Relaxed structures from a DFT study of the aqueous equilibrium [Ru(C6H5O7)(H2O)3] ⇌ [Ru(C6H5O7)(OH)(H2O)2]⁻ + H⁺; ligand, in any protonation state: citrate

They can include metastable forms and fragments. Learned potentials proposed many of the starting structures.

A dissolved species (6 C, 8 H, 9 O and 1 Ru atoms, charge -1, quartet), relaxed in B3LYP-D4 in a continuum of water:
24
pbc="F F F"
Ru -0.594 1.336 1.05
O -0.792 -0.461 0.533
C 0.349 -0.941 -0.156
C 1.377 -1.339 0.92
C 1.712 -0.289 1.99
O 0.99 0.801 2.147
O 2.671 -0.497 2.734
C -0.145 -2.086 -1.033
C -1.225 -1.658 -2.051
O -1.651 -2.564 -2.814
O -1.626 -0.453 -2.086
C 0.992 0.163 -1.054
O 0.713 1.38 -0.752
O 1.769 -0.169 -1.959
H 0.979 -2.206 1.473
H 2.327 -1.658 0.468
H -0.581 -2.867 -0.389
H 0.686 -2.552 -1.581
O -0.431 3.376 1.654
O -2.214 1.57 -0.288
H -1.222 3.94 1.626
H -2.065 0.853 -0.975
H -2.325 2.417 -0.753
H 0.303 3.904 1.295

A dissolved species (6 C, 10 H, 10 O and 1 Ru atoms, charge -1, quartet), relaxed in B3LYP-D4 in a continuum of water:
27
pbc="F F F"
Ru 1.012 0.938 1.095
O -0.554 -0.1 0.557
C -0.264 -1.141 -0.363
C -1.48 -2.09 -0.398
C -2.824 -1.413 -0.603
O -3.745 -1.943 -1.207
O -2.984 -0.221 -0.045
C -0.008 -0.543 -1.763
C 1.13 0.463 -1.908
O 1.592 1.077 -0.862
O 1.575 0.699 -3.039
C 1.004 -1.927 0.094
O 1.766 -1.334 0.922
O 1.212 -3.055 -0.396
H -1.358 -2.858 -1.17
H -1.551 -2.605 0.576
H -0.918 -0.009 -2.086
H 0.161 -1.347 -2.492
O 0.557 0.868 2.975
O 2.718 2.126 1.617
O -0.146 3.203 0.665
H -2.09 0.057 0.351
H -0.236 0.336 3.152
H 3.586 1.692 1.573
H 2.679 2.578 2.477
H 0.229 3.563 -0.155
H -1.064 2.986 0.433

A dissolved species (6 C, 12 H, 11 O and 1 Ru atoms, charge -1, quartet), relaxed in B3LYP-D4 in a continuum of water:
30
pbc="F F F"
Ru 1.144 -1.14 0.789
O -0.917 0.23 0.758
C -1.079 0.877 -0.509
C -2.439 0.48 -1.09
C -2.67 -1.021 -1.282
O -1.669 -1.744 -1.603
O -3.839 -1.451 -1.162
C -1.029 2.416 -0.317
C 0.192 2.894 0.472
O 0.374 2.316 1.608
O 0.929 3.784 0.012
C 0.071 0.479 -1.474
O 1.056 -0.22 -0.992
O 0.058 0.878 -2.637
H -3.227 0.886 -0.442
H -2.557 0.953 -2.078
H -1.074 2.908 -1.295
H -1.925 2.704 0.256
O 0.019 -2.709 0.03
O 2.242 0.5 1.521
O 3.225 -2.14 -0.135
O 1.183 -1.941 2.514
H -0.54 0.922 1.369
H -0.681 -2.368 -0.635
H 0.532 -3.409 -0.406
H 1.649 1.295 1.685
H 2.79 0.351 2.309
H 3.725 -2.546 0.593
H 3.8 -1.426 -0.456
H 0.658 -2.756 2.598

A dissolved species (6 C, 10 H, 10 O and 1 Ru atoms, charge -1, quartet), relaxed in B3LYP-D4 in a continuum of water:
27
pbc="F F F"
Ru -1.283 0.969 1.33
O 0.245 0.844 0.073
C 0.263 0.076 -1.097
C -1.092 0.087 -1.838
C -2.229 -0.604 -1.095
O -2.34 -0.399 0.174
O -3.016 -1.334 -1.717
C 0.702 -1.383 -0.791
C 1.911 -1.417 0.104
O 1.872 -1.609 1.31
O 3.053 -1.192 -0.541
C 1.3 0.745 -2.039
O 1.831 1.844 -1.53
O 1.595 0.327 -3.141
H -0.984 -0.378 -2.826
H -1.385 1.14 -1.986
H 0.917 -1.907 -1.733
H -0.114 -1.896 -0.269
O -2.921 1.235 2.355
O -0.26 2.2 2.485
O -0.52 -1.003 2.602
H 0.323 -1.28 2.173
H -2.817 1.895 3.059
H -0.001 2.993 1.989
H 3.799 -1.181 0.09
H 1.408 1.929 -0.63
H -0.261 -0.701 3.486

A dissolved species (6 C, 10 H, 10 O and 1 Ru atoms, charge -1, quartet), relaxed in B3LYP-D4 in a continuum of water:
27
pbc="F F F"
Ru -0.647 -1.023 1.323
O -0.489 0.234 -0.162
C 0.828 0.431 -0.659
C 0.812 1.684 -1.552
C 0.291 2.936 -0.874
O 0.711 4.056 -1.122
O -0.698 2.767 -0.002
C 1.254 -0.79 -1.491
C 1.222 -2.158 -0.813
O 0.451 -2.361 0.202
O 1.905 -3.075 -1.299
C 1.819 0.609 0.54
O 1.42 0.154 1.657
O 2.923 1.147 0.328
H 0.137 1.488 -2.403
H 1.809 1.892 -1.957
H 2.264 -0.637 -1.897
H 0.569 -0.865 -2.353
O -0.727 -2.249 2.808
O -2.846 -1.792 0.297
O -1.796 0.384 2.478
H -0.873 1.778 0.089
H -0.426 -3.152 2.614
H -3.312 -1.011 -0.044
H -2.626 -2.307 -0.495
H -2.646 0.654 2.089
H -1.33 1.208 2.7

A dissolved species (6 C, 8 H, 9 O and 1 Ru atoms, charge -1, quartet), relaxed in B3LYP-D4 in a continuum of water:
24
pbc="F F F"
Ru 1.723 -0.486 -1.723
O -0.478 -0.108 -0.846
C -0.238 0.344 0.497
C 0.151 1.827 0.43
C 1.404 2.251 -0.334
O 1.91 1.487 -1.251
O 1.878 3.369 -0.094
C -1.518 0.198 1.328
C -1.999 -1.227 1.413
O -2.727 -1.481 2.493
O -1.77 -2.07 0.557
C 0.926 -0.475 1.129
O 1.826 -0.915 0.321
O 0.962 -0.64 2.352
H -0.686 2.37 -0.04
H 0.243 2.216 1.453
H -1.38 0.609 2.335
H -2.322 0.779 0.845
O 1.821 -0.054 -3.625
O 1.625 -2.385 -2.014
H -0.911 -0.985 -0.78
H -3.05 -2.403 2.469
H 1.025 0.391 -3.957
H 1.583 -2.614 -2.958

A dissolved species (6 C, 10 H, 10 O and 1 Ru atoms, charge -1, quartet), relaxed in B3LYP-D4 in a continuum of water:
27
pbc="F F F"
Ru -1.612 1.241 -0.455
O 0.075 0.747 0.463
C 1.128 0.03 -0.115
C 1.38 0.421 -1.588
C 0.255 0.05 -2.546
O -0.961 0.244 -2.161
O 0.528 -0.417 -3.664
C 0.884 -1.501 0.004
C 0.442 -1.882 1.391
O -0.718 -2.093 1.71
O 1.441 -1.949 2.266
C 2.404 0.417 0.68
O 3.509 -0.044 0.47
O 2.177 1.325 1.613
H 1.501 1.517 -1.627
H 2.311 -0.035 -1.944
H 0.086 -1.787 -0.69
H 1.805 -2.04 -0.258
O -3.104 1.897 -1.521
O -2.282 2.114 1.185
O -2.694 -0.888 0.168
H -3.404 -0.677 0.794
H -1.719 2.867 1.426
H -3.702 2.469 -1.014
H -2.024 -1.375 0.702
H 1.094 -2.153 3.156
H 1.198 1.501 1.555

A dissolved species (6 C, 12 H, 11 O and 1 Ru atoms, charge -1, quartet), relaxed in B3LYP-D4 in a continuum of water:
30
pbc="F F F"
Ru -0.574 2.325 -1.372
O -1.038 -1.758 0.234
C -0.078 -1.64 1.277
C -0.282 -0.33 2.079
C -0.33 0.962 1.276
O -0.819 0.857 0.076
O 0.016 2.032 1.783
C 1.362 -1.836 0.738
C 1.739 -0.788 -0.305
O 1.487 -1.035 -1.515
O 2.259 0.289 0.118
C -0.369 -2.795 2.257
O -1.488 -3.463 2.014
O 0.349 -3.073 3.197
H 0.495 -0.241 2.848
H -1.253 -0.39 2.601
H 2.058 -1.783 1.584
H 1.418 -2.836 0.286
O 1.502 2.426 -1.049
O -2.499 2.372 -1.615
O -0.023 0.626 -2.933
O -0.399 3.841 -2.583
H -1.215 3.99 -3.089
H 0.58 -0.002 -2.44
H -2.933 1.811 -0.95
H 1.901 1.575 -0.639
H -1.193 -0.849 -0.114
H 2.035 2.67 -1.822
H -1.894 -3.067 1.207
H -0.815 0.109 -3.15

A dissolved species (6 C, 12 H, 11 O and 1 Ru atoms, charge -1, quartet), relaxed in B3LYP-D4 in a continuum of water:
30
pbc="F F F"
Ru -0.551 2.443 -1.398
O -1.173 -1.916 0.354
C -0.249 -1.582 1.377
C -0.618 -0.241 2.058
C -0.291 0.997 1.243
O -0.919 1.109 0.116
O 0.536 1.824 1.661
C 1.216 -1.623 0.852
C 1.414 -0.946 -0.507
O 0.599 -1.282 -1.427
O 2.352 -0.127 -0.658
C -0.361 -2.69 2.45
O -1.118 -3.717 2.095
O 0.21 -2.653 3.522
H -0.084 -0.168 3.012
H -1.7 -0.257 2.258
H 1.885 -1.183 1.601
H 1.507 -2.677 0.712
O 1.499 2.409 -0.787
O -2.457 2.52 -1.814
O -0.096 0.729 -3.001
O -0.144 3.878 -2.615
H 0.799 4.115 -2.593
H 0.198 -0.071 -2.478
H -2.671 1.938 -2.562
H 1.433 2.472 0.195
H -0.705 -1.781 -0.514
H 1.897 1.507 -0.925
H -1.476 -3.502 1.199
H -0.931 0.471 -3.424

A dissolved species (6 C, 8 H, 9 O and 1 Ru atoms, charge -1, quartet), relaxed in B3LYP-D4 in a continuum of water:
24
pbc="F F F"
Ru 1.889 -0.053 0.046
O 0.227 0.54 -0.78
C -0.888 -0.029 -0.096
C -1.22 0.786 1.17
C -0.161 0.936 2.268
O 1.08 0.739 2.011
O -0.562 1.3 3.392
C -2.103 -0.004 -1.041
C -1.88 -0.65 -2.394
O -0.676 -0.494 -2.934
O -2.754 -1.252 -2.998
C -0.527 -1.488 0.305
O -1.394 -2.325 0.546
O 0.75 -1.723 0.387
H -1.464 1.81 0.841
H -2.13 0.379 1.634
H -2.355 1.052 -1.238
H -2.974 -0.471 -0.566
O 3.667 -0.96 0.755
O 2.956 1.494 -0.451
H 2.424 2.192 -0.867
H 3.684 -1.285 1.672
H -0.092 -0.011 -2.27
H 4.502 -0.484 0.607

A dissolved species (6 C, 8 H, 9 O and 1 Ru atoms, charge -1, quartet), relaxed in B3LYP-D4 in a continuum of water:
24
pbc="F F F"
Ru 1.177 0.892 -1.349
O 0.035 0.924 0.218
C -0.03 -0.367 0.818
C -1.073 -1.244 0.091
C -0.898 -1.522 -1.407
O -0.142 -0.777 -2.128
O -1.552 -2.471 -1.885
C -0.405 -0.192 2.302
C -1.632 0.665 2.561
O -1.819 1.704 1.757
O -2.396 0.458 3.49
C 1.366 -1.036 0.705
O 1.689 -1.977 1.427
O 2.128 -0.544 -0.227
H -1.152 -2.213 0.604
H -2.057 -0.754 0.19
H -0.552 -1.165 2.784
H 0.429 0.314 2.818
O 2.665 0.922 -2.851
O 0.326 2.375 -2.282
H -1.123 1.672 1.027
H 2.922 0.082 -3.269
H 2.572 1.579 -3.562
H -0.479 2.676 -1.83

A dissolved species (6 C, 10 H, 10 O and 1 Ru atoms, charge -1, quartet), relaxed in B3LYP-D4 in a continuum of water:
27
pbc="F F F"
Ru 0.555 0.713 -1.618
O 0.112 0.46 0.262
C 0.254 -0.863 0.76
C -0.901 -1.741 0.237
C -1.093 -1.837 -1.275
O -0.648 -0.904 -2.048
O -1.733 -2.801 -1.729
C 0.236 -0.797 2.299
C -0.93 -0.034 2.903
O -1.364 1.027 2.232
O -1.429 -0.331 3.978
C 1.609 -1.459 0.267
O 2.128 -0.887 -0.741
O 2.074 -2.455 0.856
H -1.851 -1.341 0.631
H -0.801 -2.762 0.63
H 1.146 -0.273 2.639
H 0.252 -1.803 2.733
O 0.975 0.878 -3.494
O 1.807 2.398 -1.176
O -1.361 2.415 -1.675
H -0.865 1.067 1.354
H 1.738 1.446 -3.691
H 2.531 2.219 -0.552
H 1.345 3.184 -0.835
H -1.7 2.465 -0.767
H -2.088 2.015 -2.18

A dissolved species (6 C, 12 H, 11 O and 1 Ru atoms, charge -1, quartet), relaxed in B3LYP-D4 in a continuum of water:
30
pbc="F F F"
Ru -0.265 0.839 1.372
O -0.472 -0.497 -0.048
C 0.525 -0.435 -1.066
C 0.742 -1.855 -1.622
C 0.99 -2.929 -0.582
O 1.772 -3.852 -0.743
O 0.261 -2.846 0.527
C 0.112 0.544 -2.202
C -1.397 0.504 -2.467
O -2.102 1.42 -1.936
O -1.859 -0.422 -3.178
C 1.823 0.149 -0.452
O 1.639 0.874 0.613
O 2.922 -0.028 -0.973
H 1.568 -1.859 -2.341
H -0.174 -2.149 -2.16
H 0.661 0.272 -3.115
H 0.398 1.567 -1.924
O 0.763 -0.924 2.946
O 0.146 2.148 3.007
O -0.948 2.756 0.017
O -2.063 0.666 2.099
H -0.558 2.254 3.67
H -1.415 2.303 -0.755
H -2.622 0.095 1.547
H 0.076 -1.179 3.582
H -0.251 -1.974 0.484
H 0.899 -1.72 2.404
H 0.471 3.04 2.799
H -1.64 3.239 0.494

A dissolved species (6 C, 10 H, 10 O and 1 Ru atoms, charge -1, quartet), relaxed in B3LYP-D4 in a continuum of water:
27
pbc="F F F"
Ru -0.624 -1.404 -0.082
O 0.395 0.039 -0.792
C 0.836 0.913 0.242
C 2.193 0.395 0.766
C 2.272 -1.054 1.271
O 1.319 -1.882 1.049
O 3.316 -1.38 1.875
C 0.971 2.316 -0.344
C -0.326 2.919 -0.904
O -1.433 2.363 -0.638
O -0.204 3.97 -1.587
C -0.17 0.901 1.416
O -0.969 -0.135 1.45
O -0.164 1.762 2.291
H 2.918 0.471 -0.061
H 2.562 1.051 1.568
H 1.357 3.006 0.423
H 1.722 2.291 -1.148
O -0.356 -2.556 -1.832
O -1.799 -2.974 0.733
O -2.532 -0.087 -1.142
H -1.004 -3.243 -2.064
H -0.122 -2.088 -2.652
H -2.275 -2.808 1.565
H -2.404 -3.465 0.152
H -3.331 -0.134 -0.594
H -2.147 0.81 -0.962

A dissolved species with 12 outer waters (6 C, 34 H, 22 O and 1 Ru atoms, charge -1, doublet), relaxed in B3LYP-D4 in a continuum of water:
63
pbc="F F F"
Ru -0.802 -0.127 -0.08
O 0.399 1.423 -0.334
C 0.551 2.109 0.909
C 1.589 1.383 1.785
C 1.344 -0.092 2.066
O 0.601 -0.794 1.292
O 1.936 -0.621 3.034
C 1.023 3.541 0.617
C 0.155 4.309 -0.362
O -0.009 5.518 -0.298
O -0.398 3.604 -1.341
C -0.806 2.094 1.657
O -1.567 1.095 1.385
O -1.094 2.976 2.48
H 2.564 1.432 1.271
H 1.708 1.904 2.745
H 1.114 4.122 1.542
H 2.025 3.48 0.159
O -2.156 0.52 -1.38
O -0.011 -1.29 -1.688
O -1.964 -1.802 0.403
H -0.169 2.628 -1.193
H -2.651 1.273 -1.021
H 0.955 -1.503 -1.62
H -0.121 -0.764 -2.519
H -1.998 -1.952 1.393
H -1.611 -2.643 0.002
O 1.681 1.563 -4.15
H 0.765 1.216 -4.016
H 1.576 2.519 -4.265
O -3.591 -1.453 -2.492
H -3.369 -2.252 -1.991
H -3.088 -0.721 -2.038
O 2.66 -1.724 -1.501
H 3.049 -2.103 -2.303
H 2.806 -0.737 -1.566
O 1.521 -3.298 0.586
H 1.145 -2.498 1.015
H 2.051 -2.907 -0.138
O -0.751 0.439 -3.662
H -1.299 -0.122 -4.259
H -1.349 0.665 -2.902
O -2.477 -1.277 -4.984
H -2.044 -2.112 -5.218
H -2.91 -1.447 -4.108
O -1.954 -2.127 3.037
H -1.054 -2.435 3.319
H -2.571 -2.793 3.376
O -0.808 -3.974 -0.71
H -0.67 -3.519 -1.558
H 0.054 -3.831 -0.239
O 2.73 0.949 -1.653
H 1.913 1.125 -1.122
H 2.452 1.184 -2.569
O 3.562 0.805 4.743
H 2.981 0.299 4.127
H 3.916 0.138 5.349
O -3.514 2.651 3.778
H -3.911 1.845 3.415
H -2.657 2.74 3.295
O 0.57 -2.892 3.786
H 0.854 -3.616 3.208
H 1.123 -2.121 3.506
